Relaxed surfaces of ScTi3SbSn7O16 (P2/m)

Miller indices refer to the conventional cell with roughly a = 8.4 Å, b = 12.0 Å, c = 8.7 Å, beta = 89.8°. A slab's termination, or an adsorbate's site, needn't be the most stable one. Unless it was free, the lattice is the bulk crystal's, which may come from another functional.

A (101) slab with H2O added as an adsorbate (2 H, 65 O, 4 Sb, 4 Sc, 28 Sn and 12 Ti atoms), relaxed in r2SCAN with the first 72 atoms held:
115
Lattice="11.9943 0 0 0 12.0604 0 0 0 26.9932" pbc="T T F"
Sn 0 1.639 6.816
Sn 5.997 1.595 6.757
Sn 2.987 10.991 6.824
Sn 9.007 10.991 6.824
O 1.486 0.282 7.315
O 4.487 0.27 7.275
O 7.507 0.27 7.275
O 10.509 0.282 7.315
Sn 5.997 8.79 7.842
O 3.123 6.009 7.924
O 8.871 6.009 7.924
O 0 6.931 7.913
Sn 3.065 3.393 8.008
Sn 8.93 3.393 8.008
O 5.997 6.553 7.967
Sb 0 8.954 8.182
O 5.997 1.615 8.987
O 3.004 11.02 9.038
O 8.991 11.02 9.038
O 0 1.66 9.056
O 1.442 4.185 9.086
O 10.553 4.185 9.086
Ti 4.475 6.243 9.081
Ti 7.519 6.243 9.081
Sc 1.56 6.328 9.107
Sc 10.435 6.328 9.107
O 4.474 8.274 9.136
O 7.521 8.274 9.136
O 4.502 4.254 9.212
O 7.493 4.254 9.212
Ti 1.511 0.303 9.333
Ti 4.539 0.282 9.306
Ti 7.455 0.282 9.306
Ti 10.483 0.303 9.333
O 2.999 1.571 9.35
O 8.995 1.571 9.35
O 1.489 8.466 9.373
O 10.505 8.466 9.373
O 0 11.132 9.423
O 5.997 11.122 9.36
Sb 0 3.646 10.292
Sn 3.149 9.179 10.419
Sn 8.845 9.179 10.419
Sn 5.997 3.587 10.473
O 0 5.814 10.596
O 5.997 5.944 10.575
O 3.101 6.498 10.564
O 8.894 6.498 10.564
O 1.525 0.282 11.243
O 4.509 0.257 11.219
O 7.486 0.257 11.219
O 10.469 0.282 11.243
Sn 3.054 5.071 12.133
Sn 8.941 5.071 12.133
Sn 0 11.202 12.176
Sn 5.997 11.165 12.242
Sn 0 7.195 12.317
Sn 5.997 7.231 12.251
Sn 3.054 1.266 12.36
Sn 8.941 1.266 12.36
O 1.525 6.055 13.25
O 10.469 6.055 13.25
O 4.509 6.08 13.274
O 7.486 6.08 13.274
O 5.997 0.392 13.918
O 0 0.522 13.897
O 3.101 11.898 13.929
O 8.894 11.898 13.929
Sn 5.997 2.749 14.02
Sn 3.149 9.217 14.074
Sn 8.845 9.217 14.074
Sb 0 2.69 14.201
O 3.039 4.735 15.141
O 9.03 4.723 15.131
O 0.016 7.275 15.069
O 1.493 9.937 15.148
O 10.514 9.942 15.111
Ti 4.423 5.96 15.18
Ti 10.387 5.976 15.163
Ti 1.409 6.097 15.158
Ti 7.358 6.136 15.192
O 6.009 7.327 15.152
O 4.515 2.074 15.288
O 7.498 2.07 15.289
Sc 1.564 0.003 15.379
Sc 10.439 0.012 15.358
Ti 4.484 0.088 15.412
Ti 7.505 0.086 15.413
O 1.44 2.146 15.404
O 10.552 2.146 15.41
O 11.991 4.667 15.42
O 2.988 7.365 15.449
O 4.473 10.123 15.355
O 7.515 10.12 15.35
O 5.973 4.726 15.48
O 8.98 7.363 15.468
Sb 11.974 9.475 16.347
Sn 3.064 2.878 16.514
Sn 8.931 2.955 16.483
O 6 11.84 16.52
O 8.876 0.283 16.585
O 3.124 0.353 16.57
Sn 5.995 9.535 16.619
O 0.002 11.499 16.586
O 1.489 6.035 17.169
O 7.501 6.016 17.201
O 10.515 6.02 17.166
O 4.485 6.057 17.21
Sn 0.012 4.667 17.656
Sn 5.98 4.708 17.709
Sn 9.003 7.348 17.721
Sn 2.986 7.394 17.661
H 9.362 11.137 17.873
O 9.878 10.515 18.425
H 10.633 11.051 18.686

A (101) slab with H2O added as an adsorbate (2 H, 65 O, 4 Sb, 4 Sc, 28 Sn and 12 Ti atoms), relaxed in r2SCAN with the first 72 atoms held:
115
Lattice="11.9943 0 0 0 12.0604 0 0 0 26.9932" pbc="T T F"
Sn 0 1.639 6.816
Sn 5.997 1.595 6.757
Sn 2.987 10.991 6.824
Sn 9.007 10.991 6.824
O 1.486 0.282 7.315
O 4.487 0.27 7.275
O 7.507 0.27 7.275
O 10.509 0.282 7.315
Sn 5.997 8.79 7.842
O 3.123 6.009 7.924
O 8.871 6.009 7.924
O 0 6.931 7.913
Sn 3.065 3.393 8.008
Sn 8.93 3.393 8.008
O 5.997 6.553 7.967
Sb 0 8.954 8.182
O 5.997 1.615 8.987
O 3.004 11.02 9.038
O 8.991 11.02 9.038
O 0 1.66 9.056
O 1.442 4.185 9.086
O 10.553 4.185 9.086
Ti 4.475 6.243 9.081
Ti 7.519 6.243 9.081
Sc 1.56 6.328 9.107
Sc 10.435 6.328 9.107
O 4.474 8.274 9.136
O 7.521 8.274 9.136
O 4.502 4.254 9.212
O 7.493 4.254 9.212
Ti 1.511 0.303 9.333
Ti 4.539 0.282 9.306
Ti 7.455 0.282 9.306
Ti 10.483 0.303 9.333
O 2.999 1.571 9.35
O 8.995 1.571 9.35
O 1.489 8.466 9.373
O 10.505 8.466 9.373
O 0 11.132 9.423
O 5.997 11.122 9.36
Sb 0 3.646 10.292
Sn 3.149 9.179 10.419
Sn 8.845 9.179 10.419
Sn 5.997 3.587 10.473
O 0 5.814 10.596
O 5.997 5.944 10.575
O 3.101 6.498 10.564
O 8.894 6.498 10.564
O 1.525 0.282 11.243
O 4.509 0.257 11.219
O 7.486 0.257 11.219
O 10.469 0.282 11.243
Sn 3.054 5.071 12.133
Sn 8.941 5.071 12.133
Sn 0 11.202 12.176
Sn 5.997 11.165 12.242
Sn 0 7.195 12.317
Sn 5.997 7.231 12.251
Sn 3.054 1.266 12.36
Sn 8.941 1.266 12.36
O 1.525 6.055 13.25
O 10.469 6.055 13.25
O 4.509 6.08 13.274
O 7.486 6.08 13.274
O 5.997 0.392 13.918
O 0 0.522 13.897
O 3.101 11.898 13.929
O 8.894 11.898 13.929
Sn 5.997 2.749 14.02
Sn 3.149 9.217 14.074
Sn 8.845 9.217 14.074
Sb 0 2.69 14.201
O 1.439 9.931 15.043
O 8.965 4.779 15.136
O 11.971 7.305 15.066
O 2.982 4.78 15.186
Ti 7.587 5.944 15.183
Ti 1.631 6.084 15.165
Ti 10.576 6.075 15.158
Ti 4.565 6.201 15.184
O 5.947 7.43 15.159
O 10.467 9.93 15.163
O 4.485 2.076 15.297
O 7.474 2.08 15.28
O 2.999 7.373 15.298
O 7.462 10.129 15.301
Sc 1.546 0.005 15.367
Ti 7.454 0.081 15.4
O 10.575 2.134 15.427
O 1.456 2.155 15.394
O -0.001 4.69 15.441
Sc 10.427 12.052 15.375
Ti 4.462 0.101 15.471
O 5.984 4.792 15.509
O 8.992 7.384 15.454
O 4.347 10.028 15.587
Sb 0.008 9.426 16.305
Sn 3.053 2.982 16.472
Sn 6.06 9.235 16.524
O 5.986 11.913 16.504
O 3.094 0.285 16.604
O 8.862 0.397 16.572
Sn 8.924 2.684 16.609
O 0.005 11.464 16.569
H 3.403 9.471 16.819
O 1.474 6.12 17.194
O 7.506 6.089 17.21
O 10.501 6.055 17.168
O 4.48 6.175 17.235
Sn 11.981 4.693 17.635
O 2.92 9.081 17.621
Sn 5.988 4.776 17.696
Sn 9.015 7.418 17.664
H 2.966 9.765 18.3
Sn 2.955 6.852 18.415

A (101) slab (64 O, 4 Sb, 4 Sc, 28 Sn and 12 Ti atoms), relaxed in r2SCAN with the first 72 atoms held:
112
Lattice="11.9943 0 0 0 12.0604 0 0 0 26.9932" pbc="T T F"
Sn 0 1.639 6.816
Sn 5.997 1.595 6.757
Sn 2.987 10.991 6.824
Sn 9.007 10.991 6.824
O 1.486 0.282 7.315
O 4.487 0.27 7.275
O 7.507 0.27 7.275
O 10.509 0.282 7.315
Sn 5.997 8.79 7.842
O 3.123 6.009 7.924
O 8.871 6.009 7.924
O 0 6.931 7.913
Sn 3.065 3.393 8.008
Sn 8.93 3.393 8.008
O 5.997 6.553 7.967
Sb 0 8.954 8.182
O 5.997 1.615 8.987
O 3.004 11.02 9.038
O 8.991 11.02 9.038
O 0 1.66 9.056
O 1.442 4.185 9.086
O 10.553 4.185 9.086
Ti 4.475 6.243 9.081
Ti 7.519 6.243 9.081
Sc 1.56 6.328 9.107
Sc 10.435 6.328 9.107
O 4.474 8.274 9.136
O 7.521 8.274 9.136
O 4.502 4.254 9.212
O 7.493 4.254 9.212
Ti 1.511 0.303 9.333
Ti 4.539 0.282 9.306
Ti 7.455 0.282 9.306
Ti 10.483 0.303 9.333
O 2.999 1.571 9.35
O 8.995 1.571 9.35
O 1.489 8.466 9.373
O 10.505 8.466 9.373
O 0 11.132 9.423
O 5.997 11.122 9.36
Sb 0 3.646 10.292
Sn 3.149 9.179 10.419
Sn 8.845 9.179 10.419
Sn 5.997 3.587 10.473
O 0 5.814 10.596
O 5.997 5.944 10.575
O 3.101 6.498 10.564
O 8.894 6.498 10.564
O 1.525 0.282 11.243
O 4.509 0.257 11.219
O 7.486 0.257 11.219
O 10.469 0.282 11.243
Sn 3.054 5.071 12.133
Sn 8.941 5.071 12.133
Sn 0 11.202 12.176
Sn 5.997 11.165 12.242
Sn 0 7.195 12.317
Sn 5.997 7.231 12.251
Sn 3.054 1.266 12.36
Sn 8.941 1.266 12.36
O 1.525 6.055 13.25
O 10.469 6.055 13.25
O 4.509 6.08 13.274
O 7.486 6.08 13.274
O 5.997 0.392 13.918
O 0 0.522 13.897
O 3.101 11.898 13.929
O 8.894 11.898 13.929
Sn 5.997 2.749 14.02
Sn 3.149 9.217 14.074
Sn 8.845 9.217 14.074
Sb 0 2.69 14.201
O 3.039 4.742 15.146
O 9.03 4.727 15.149
O 0.034 7.306 15.072
O 6.006 7.321 15.142
O 1.496 9.933 15.133
O 10.503 9.931 15.124
Ti 10.379 5.948 15.158
Ti 4.43 5.965 15.183
Ti 1.413 6.11 15.159
Ti 7.357 6.137 15.188
O 4.511 2.077 15.288
O 7.485 2.077 15.282
Sc 1.557 0.006 15.385
Sc 10.437 0.005 15.383
Ti 4.478 0.093 15.41
Ti 7.512 0.09 15.407
O 10.565 2.144 15.419
O 1.442 2.15 15.403
O 11.986 4.685 15.425
O 8.98 7.369 15.45
O 4.472 10.125 15.356
O 7.529 10.126 15.365
O 5.981 4.734 15.497
O 2.993 7.371 15.451
Sb 11.993 9.44 16.314
Sn 3.064 2.891 16.511
Sn 8.926 2.86 16.527
O 5.997 11.842 16.521
O 3.121 0.349 16.57
O 8.872 0.363 16.569
Sn 5.994 9.578 16.637
O 11.993 11.469 16.579
O 1.489 6.048 17.172
O 4.489 6.064 17.215
O 7.509 6.066 17.213
O 10.514 6.051 17.168
Sn 0.003 4.691 17.663
Sn 6.003 4.738 17.722
Sn 2.992 7.401 17.665
Sn 9.014 7.4 17.663
